Relaxed structures from a DFT study of interstitial W at the 30° Shockley partial in Si (Fd-3m)

They can include metastable forms and reference structures, such as a clean host or a free molecule. Learned potentials proposed many of the starting structures, and made any amorphous part.

The defect in the dipole's cell (Si576W, charge +1, net moment 1 μB), relaxed in r2SCAN:
577
Lattice="20.5541 -18.8822 0.9265 19.5229 18.8822 -0.7957 0 0 15.3992" pbc="T T T"
Si 11.993 9.028 -0.32
Si 27.565 9.82 -0.264
Si 16.501 5.888 -0.151
Si 25.39 6.669 -0.171
Si 25.361 9.018 -0.184
Si 14.232 9.808 -0.204
Si 14.258 12.176 -0.183
Si 16.551 3.532 -0.085
Si 23.226 3.53 -0.073
Si 23.177 5.882 -0.121
Si 18.726 6.667 -0.123
Si 18.706 9.024 -0.138
Si 20.93 9.806 -0.134
Si 20.938 12.162 -0.105
Si 23.158 12.948 -0.131
Si 16.499 12.953 -0.116
Si 23.192 15.304 -0.065
Si 21.018 2.739 -0.046
Si 16.556 15.314 -0.042
Si 18.799 16.106 -0.018
Si 12.379 -0.41 0.14
Si 18.913 -0.398 0.081
Si 14.551 0.39 0.067
Si 21.118 0.386 0.061
Si 12.422 -2.777 0.266
Si 25.758 -2.749 0.251
Si 28.086 -6.665 0.4
Si 10.285 -6.028 0.432
Si 10.282 -3.721 0.436
Si 30.324 -3.454 0.438
Si 30.321 -5.843 0.5
Si 8.048 -6.729 0.558
Si 5.876 -2.774 0.672
Si 32.594 -2.732 0.817
Si 5.95 -0.393 0.849
Si 3.785 0.408 0.941
Si 39.548 -0.408 1.067
Si 37.357 0.399 1.118
Si 4.064 2.763 1.162
Si 6.332 3.529 1.243
Si 32.805 -0.393 1.272
Si 6.378 5.894 1.318
Si 33.157 3.61 1.402
Si 33.182 5.987 1.447
Si 8.627 6.646 1.517
Si 30.864 2.835 1.638
Si 28.724 6.707 1.612
Si 28.685 9.049 1.634
Si 10.876 9.838 1.577
Si 9.184 -0.622 1.717
Si 10.949 2.694 1.679
Si 13.137 5.879 1.679
Si 26.518 5.898 1.745
Si 15.357 9.029 1.735
Si 13.173 3.516 1.761
Si 26.548 3.545 1.776
Si 19.844 5.88 1.811
Si 15.368 6.667 1.758
Si 22.062 6.663 1.802
Si 22.037 9.016 1.788
Si 17.589 9.809 1.783
Si 24.253 9.798 1.751
Si 24.253 12.147 1.776
Si 17.606 12.169 1.811
Si 19.835 12.953 1.829
Si 28.824 -0.395 1.935
Si 24.478 0.387 1.937
Si 17.679 2.744 1.863
Si 24.347 2.741 1.852
Si 19.897 3.526 1.868
Si 19.885 15.31 1.9
Si 22.111 16.106 1.883
Si 15.596 -0.399 2.041
Si 22.271 -0.402 1.976
Si 11.245 0.368 2.037
Si 17.802 0.391 2.003
Si 17.972 -16.115 2.088
Si 20.197 -15.317 2.074
Si 20.247 -12.961 2.148
Si 20.178 -3.534 2.112
Si 15.726 -2.752 2.127
Si 22.396 -2.754 2.117
Si 15.866 -12.153 2.208
Si 22.476 -12.178 2.166
Si 15.831 -9.805 2.226
Si 22.489 -9.819 2.196
Si 18.046 -9.021 2.192
Si 24.721 -9.042 2.243
Si 18.019 -6.669 2.179
Si 24.708 -6.681 2.221
Si 13.572 -5.903 2.241
Si 20.236 -5.888 2.169
Si 13.527 -3.549 2.192
Si 26.898 -3.534 2.217
Si 11.373 -9.05 2.324
Si 26.939 -5.896 2.299
Si 9.168 -2.882 2.328
Si 29.123 -2.718 2.296
Si 30.883 0.592 2.269
Si 29.201 -9.853 2.401
Si 11.373 -6.713 2.368
Si 31.449 -6.661 2.46
Si 6.941 -5.958 2.501
Si 6.96 -3.619 2.546
Si 33.698 -5.907 2.658
Si 33.74 -3.542 2.731
Si 7.254 0.366 2.697
Si 36.005 -2.768 2.814
Si 2.715 -0.407 2.859
Si 0.524 0.399 2.91
Si 36.278 -0.408 3.036
Si 34.101 0.378 3.12
Si 7.477 2.706 3.151
Si 34.234 2.738 3.322
W 32.018 4.438 3.443
Si 32.114 6.835 3.437
Si 9.747 3.432 3.536
Si 29.657 3.665 3.504
Si 9.753 5.824 3.476
Si 11.993 9.029 3.531
Si 29.794 5.987 3.552
Si 11.989 6.648 3.577
Si 14.231 9.813 3.648
Si 27.581 9.808 3.585
Si 14.317 2.736 3.728
Si 27.557 2.704 3.735
Si 16.495 5.883 3.699
Si 23.185 5.882 3.724
Si 18.721 6.665 3.727
Si 25.397 6.673 3.674
Si 18.706 9.023 3.71
Si 25.367 9.023 3.665
Si 20.93 9.807 3.715
Si 14.252 12.182 3.672
Si 20.944 12.164 3.742
Si 23.166 12.95 3.716
Si 16.493 12.955 3.737
Si 27.689 0.349 3.842
Si 21.026 2.741 3.801
Si 16.543 3.526 3.767
Si 23.235 3.528 3.776
Si 16.545 15.316 3.812
Si 23.214 15.308 3.779
Si 18.785 16.107 3.838
Si 18.955 -0.396 3.919
Si 25.507 -0.417 3.914
Si 14.438 0.386 3.949
Si 21.161 0.388 3.899
Si 21.276 -16.116 3.994
Si 16.896 -15.297 4.027
Si 23.518 -15.322 4.02
Si 19.057 -2.749 4.027
Si 12.225 -0.428 4.047
Si 16.941 -12.951 4.115
Si 23.579 -12.963 4.095
Si 19.155 -12.166 4.087
Si 19.15 -9.811 4.114
Si 21.374 -9.033 4.118
Si 21.35 -6.677 4.103
Si 16.907 -5.889 4.105
Si 23.576 -5.903 4.131
Si 16.848 -3.537 4.052
Si 23.519 -3.548 4.065
Si 12.415 -2.774 4.123
Si 25.739 -2.761 4.106
Si 25.82 -12.189 4.16
Si 25.844 -9.822 4.182
Si 12.491 -9.748 4.245
Si 14.731 -9.024 4.164
Si 14.694 -6.673 4.156
Si 28.084 -9.043 4.298
Si 28.091 -6.664 4.25
Si 10.241 -5.911 4.293
Si 30.329 -5.847 4.348
Si 10.223 -3.55 4.3
Si 30.34 -3.459 4.285
Si 8.045 -6.727 4.408
Si 5.916 -2.793 4.513
Si 6.13 -0.431 4.636
Si 32.621 -2.741 4.653
Si 3.922 0.39 4.744
Si 30.926 0.621 4.714
Si 32.973 -0.405 5.021
Si 39.488 -0.406 4.954
Si 37.294 0.399 5.019
Si 4.083 2.754 5.001
Si 6.346 3.519 5.076
Si 6.387 5.887 5.159
Si 33.236 3.614 5.337
Si 30.926 2.869 5.354
Si 33.167 6.002 5.395
Si 8.632 6.644 5.363
Si 10.875 9.839 5.428
Si 10.922 2.68 5.545
Si 13.127 5.868 5.532
Si 28.712 6.704 5.514
Si 28.683 9.047 5.503
Si 13.158 3.501 5.616
Si 26.505 5.899 5.595
Si 15.362 6.66 5.608
Si 22.063 6.663 5.647
Si 15.356 9.023 5.583
Si 22.036 9.016 5.636
Si 17.589 9.805 5.631
Si 24.252 9.796 5.6
Si 24.249 12.145 5.629
Si 28.986 -0.361 5.704
Si 17.684 2.745 5.708
Si 24.328 2.739 5.718
Si 19.9 3.527 5.715
Si 26.522 3.549 5.667
Si 19.845 5.881 5.658
Si 17.61 12.165 5.656
Si 19.84 12.951 5.674
Si 19.893 15.309 5.742
Si 22.121 16.106 5.723
Si 15.631 -0.4 5.846
Si 17.828 0.393 5.824
Si 24.441 0.386 5.837
Si 17.951 -16.114 5.943
Si 20.183 -15.317 5.933
Si 22.244 -0.404 5.856
Si 20.244 -12.96 6.007
Si 22.472 -12.173 6.021
Si 15.855 -12.147 6.05
Si 22.489 -9.814 6.047
Si 18.045 -9.019 6.044
Si 18.016 -6.668 6.034
Si 20.233 -5.889 6.022
Si 13.533 -3.554 6.041
Si 20.174 -3.536 5.966
Si 15.731 -2.753 5.97
Si 22.391 -2.756 5.972
Si 11.088 0.349 5.987
Si 15.831 -9.801 6.084
Si 24.723 -9.034 6.095
Si 24.716 -6.671 6.071
Si 13.577 -5.906 6.087
Si 26.951 -5.881 6.146
Si 26.917 -3.513 6.065
Si 29.156 -2.694 6.135
Si 29.202 -9.855 6.25
Si 11.371 -9.054 6.201
Si 11.376 -6.718 6.177
Si 31.445 -6.66 6.315
Si 9.141 -2.872 6.306
Si 6.935 -5.96 6.355
Si 6.942 -3.623 6.425
Si 33.69 -5.9 6.517
Si 33.729 -3.531 6.599
Si 35.993 -2.77 6.674
Si 2.776 -0.406 6.655
Si 0.583 0.398 6.719
Si 7.088 0.394 6.651
Si 36.156 -0.406 6.931
Si 9.14 -0.62 6.961
Si 33.94 0.394 7.042
Si 7.447 2.723 7.021
Si 34.176 2.747 7.241
Si 9.747 5.829 7.33
Si 32.012 6.74 7.302
Si 9.732 3.441 7.392
Si 29.853 3.567 7.362
Si 29.827 5.918 7.406
Si 11.985 6.648 7.428
Si 11.993 9.027 7.379
Si 27.564 9.819 7.434
Si 16.501 5.888 7.548
Si 25.384 6.669 7.526
Si 25.359 9.018 7.517
Si 14.233 9.808 7.495
Si 14.258 12.176 7.516
Si 27.845 0.419 7.638
Si 14.331 2.736 7.574
Si 27.666 2.764 7.563
Si 16.551 3.532 7.614
Si 23.218 3.53 7.635
Si 23.173 5.882 7.575
Si 18.726 6.667 7.576
Si 18.707 9.024 7.56
Si 20.93 9.806 7.565
Si 20.938 12.162 7.594
Si 23.158 12.948 7.568
Si 16.5 12.951 7.582
Si 23.192 15.304 7.633
Si 25.633 -0.397 7.734
Si 21.012 2.739 7.655
Si 16.559 15.31 7.656
Si 18.8 16.105 7.681
Si 21.289 -16.117 7.837
Si 12.379 -0.41 7.84
Si 18.913 -0.398 7.781
Si 14.551 0.39 7.767
Si 21.117 0.386 7.762
Si 16.871 -15.308 7.891
Si 23.529 -15.324 7.86
Si 23.585 -12.965 7.939
Si 19.143 -12.17 7.94
Si 16.84 -3.535 7.905
Si 23.532 -3.536 7.913
Si 19.048 -2.75 7.879
Si 16.921 -12.952 7.969
Si 25.826 -12.195 8.005
Si 19.149 -9.813 7.965
Si 25.846 -9.826 8.03
Si 14.711 -9.029 8.018
Si 21.373 -9.031 7.969
Si 14.684 -6.679 8.01
Si 21.356 -6.674 7.953
Si 16.895 -5.888 7.958
Si 23.583 -5.894 7.98
Si 12.422 -2.777 7.966
Si 25.758 -2.748 7.952
Si 12.494 -9.801 8.11
Si 28.084 -9.043 8.147
Si 28.088 -6.663 8.102
Si 10.284 -6.029 8.14
Si 10.282 -3.721 8.137
Si 30.327 -3.449 8.143
Si 30.323 -5.841 8.201
Si 8.047 -6.73 8.253
Si 5.876 -2.774 8.37
Si 32.597 -2.724 8.526
Si 5.95 -0.393 8.548
Si 3.785 0.408 8.64
Si 39.551 -0.41 8.765
Si 37.36 0.395 8.818
Si 4.062 2.762 8.862
Si 6.331 3.529 8.943
Si 32.815 -0.384 8.985
Si 6.379 5.893 9.018
Si 33.098 3.624 9.161
Si 33.136 5.96 9.189
Si 8.628 6.646 9.217
Si 30.897 2.87 9.338
Si 28.694 6.725 9.32
Si 28.686 9.061 9.334
Si 10.876 9.838 9.277
Si 9.184 -0.622 9.416
Si 10.95 2.694 9.379
Si 13.137 5.879 9.379
Si 26.502 5.897 9.442
Si 15.358 9.028 9.434
Si 13.174 3.516 9.461
Si 26.548 3.545 9.49
Si 19.843 5.881 9.511
Si 15.368 6.667 9.457
Si 22.06 6.664 9.502
Si 22.037 9.016 9.488
Si 17.59 9.808 9.482
Si 24.252 9.798 9.451
Si 24.253 12.147 9.475
Si 17.607 12.168 9.511
Si 19.836 12.952 9.528
Si 28.827 -0.384 9.643
Si 24.476 0.39 9.641
Si 17.678 2.744 9.563
Si 24.349 2.743 9.553
Si 19.895 3.527 9.57
Si 19.886 15.309 9.6
Si 22.111 16.105 9.583
Si 15.596 -0.399 9.741
Si 22.271 -0.401 9.677
Si 11.245 0.368 9.736
Si 17.802 0.392 9.704
Si 17.965 -16.118 9.793
Si 20.19 -15.318 9.775
Si 20.178 -3.535 9.812
Si 15.726 -2.752 9.828
Si 22.396 -2.754 9.817
Si 20.246 -12.961 9.853
Si 15.826 -12.151 9.906
Si 22.475 -12.179 9.868
Si 15.825 -9.803 9.932
Si 22.488 -9.819 9.896
Si 18.042 -9.023 9.892
Si 24.721 -9.041 9.943
Si 18.017 -6.67 9.879
Si 24.709 -6.68 9.921
Si 13.571 -5.902 9.944
Si 20.235 -5.889 9.869
Si 13.527 -3.549 9.892
Si 26.9 -3.53 9.918
Si 26.94 -5.893 9.999
Si 9.167 -2.881 10.029
Si 29.124 -2.71 9.998
Si 30.886 0.612 9.956
Si 29.201 -9.854 10.1
Si 11.383 -9.051 10.058
Si 11.373 -6.716 10.076
Si 31.45 -6.662 10.16
Si 6.942 -5.959 10.199
Si 6.96 -3.619 10.245
Si 33.699 -5.91 10.358
Si 33.745 -3.546 10.433
Si 7.253 0.365 10.397
Si 36.012 -2.777 10.514
Si 2.715 -0.408 10.558
Si 0.524 0.397 10.611
Si 36.288 -0.422 10.736
Si 34.124 0.379 10.828
Si 7.477 2.705 10.85
Si 34.204 2.76 11.013
Si 32.027 6.725 11.131
Si 9.748 3.432 11.235
Si 29.784 3.718 11.231
Si 9.754 5.823 11.176
Si 29.79 6.026 11.246
Si 11.993 9.028 11.23
Si 11.989 6.647 11.276
Si 14.232 9.81 11.347
Si 27.579 9.813 11.286
Si 14.317 2.737 11.428
Si 27.65 2.766 11.414
Si 16.496 5.884 11.399
Si 23.182 5.882 11.425
Si 18.722 6.665 11.428
Si 25.391 6.675 11.375
Si 18.706 9.023 11.41
Si 25.367 9.024 11.366
Si 20.93 9.806 11.415
Si 14.253 12.179 11.371
Si 20.944 12.164 11.442
Si 23.167 12.949 11.416
Si 16.494 12.952 11.438
Si 27.693 0.399 11.538
Si 21.028 2.741 11.502
Si 16.543 3.526 11.467
Si 23.236 3.528 11.477
Si 16.547 15.312 11.515
Si 23.214 15.307 11.479
Si 18.787 16.105 11.538
Si 18.956 -0.395 11.619
Si 25.522 -0.402 11.612
Si 14.438 0.387 11.648
Si 21.16 0.389 11.599
Si 21.271 -16.118 11.695
Si 16.884 -15.311 11.74
Si 23.516 -15.323 11.72
Si 19.057 -2.749 11.726
Si 12.225 -0.427 11.747
Si 16.92 -12.955 11.812
Si 23.58 -12.964 11.794
Si 19.141 -12.17 11.784
Si 19.148 -9.814 11.813
Si 21.372 -9.033 11.817
Si 21.351 -6.677 11.803
Si 16.904 -5.889 11.805
Si 23.576 -5.899 11.83
Si 16.849 -3.537 11.752
Si 23.524 -3.543 11.765
Si 12.415 -2.773 11.823
Si 25.743 -2.749 11.804
Si 25.822 -12.189 11.86
Si 12.509 -9.827 11.947
Si 25.844 -9.822 11.881
Si 14.715 -9.024 11.865
Si 14.694 -6.676 11.856
Si 28.091 -6.663 11.95
Si 28.084 -9.043 11.998
Si 10.242 -5.908 11.996
Si 30.33 -5.846 12.046
Si 10.223 -3.548 12.001
Si 30.342 -3.458 11.984
Si 8.044 -6.723 12.108
Si 5.917 -2.795 12.213
Si 6.13 -0.432 12.336
Si 32.625 -2.742 12.352
Si 3.922 0.389 12.444
Si 30.932 0.607 12.412
Si 32.981 -0.412 12.719
Si 39.491 -0.409 12.656
Si 37.297 0.394 12.72
Si 4.083 2.753 12.7
Si 6.346 3.518 12.775
Si 33.124 3.622 12.943
Si 6.387 5.886 12.859
Si 33.144 5.957 13.026
Si 30.931 2.862 13.056
Si 8.633 6.644 13.062
Si 10.875 9.838 13.127
Si 10.922 2.68 13.244
Si 13.127 5.869 13.232
Si 28.695 6.724 13.205
Si 28.688 9.06 13.205
Si 13.158 3.501 13.316
Si 26.543 3.546 13.34
Si 26.501 5.898 13.297
Si 15.362 6.66 13.308
Si 22.064 6.663 13.349
Si 15.356 9.023 13.283
Si 22.036 9.015 13.336
Si 17.589 9.805 13.332
Si 24.251 9.796 13.3
Si 24.249 12.145 13.33
Si 28.986 -0.364 13.388
Si 17.685 2.745 13.408
Si 24.346 2.743 13.412
Si 19.901 3.527 13.415
Si 19.847 5.881 13.359
Si 17.61 12.165 13.358
Si 19.84 12.951 13.375
Si 19.893 15.308 13.443
Si 22.121 16.106 13.423
Si 15.632 -0.399 13.546
Si 17.828 0.393 13.524
Si 24.442 0.389 13.533
Si 20.18 -15.318 13.635
Si 22.246 -0.403 13.555
Si 17.95 -16.119 13.651
Si 20.243 -12.961 13.7
Si 22.472 -12.174 13.718
Si 22.489 -9.815 13.746
Si 18.043 -9.022 13.743
Si 18.015 -6.67 13.732
Si 20.232 -5.89 13.721
Si 13.534 -3.553 13.741
Si 20.175 -3.536 13.664
Si 15.731 -2.753 13.669
Si 22.391 -2.755 13.67
Si 11.088 0.349 13.687
Si 15.831 -12.149 13.751
Si 15.827 -9.802 13.778
Si 24.722 -9.035 13.794
Si 24.715 -6.672 13.77
Si 13.576 -5.906 13.785
Si 26.949 -5.883 13.845
Si 26.916 -3.515 13.762
Si 29.152 -2.696 13.83
Si 29.202 -9.856 13.949
Si 11.387 -9.062 13.873
Si 11.379 -6.726 13.873
Si 31.445 -6.662 14.013
Si 9.14 -2.87 14.005
Si 6.935 -5.96 14.056
Si 6.942 -3.623 14.126
Si 33.691 -5.905 14.215
Si 33.73 -3.538 14.294
Si 35.991 -2.77 14.373
Si 2.776 -0.407 14.356
Si 0.583 0.397 14.421
Si 7.088 0.394 14.35
Si 36.152 -0.405 14.632
Si 9.139 -0.618 14.661
Si 33.937 0.401 14.736
Si 7.447 2.724 14.72
Si 34.161 2.762 14.833
Si 9.746 5.829 15.03
Si 32.023 6.719 14.966
Si 9.731 3.441 15.092
Si 29.858 3.558 15.059
Si 29.832 5.911 15.082
Si 11.985 6.648 15.128
Si 27.85 0.414 15.328
Si 14.331 2.737 15.273
Si 27.672 2.76 15.254
Si 25.636 -0.399 15.429
Si 21.292 -16.117 15.535
Si 16.864 -15.311 15.6
Si 23.532 -15.325 15.559
Si 23.584 -12.966 15.637
Si 19.146 -12.17 15.632
Si 16.84 -3.536 15.604
Si 23.531 -3.537 15.612
Si 19.049 -2.751 15.578
Si 16.925 -12.955 15.657
Si 25.826 -12.195 15.704
Si 19.15 -9.814 15.662
Si 25.846 -9.827 15.728
Si 14.712 -9.031 15.713
Si 21.374 -9.031 15.668
Si 14.684 -6.681 15.708
Si 21.356 -6.674 15.651
Si 16.895 -5.889 15.656
Si 23.583 -5.894 15.679
Si 12.499 -9.817 15.789
Si 28.084 -9.045 15.846
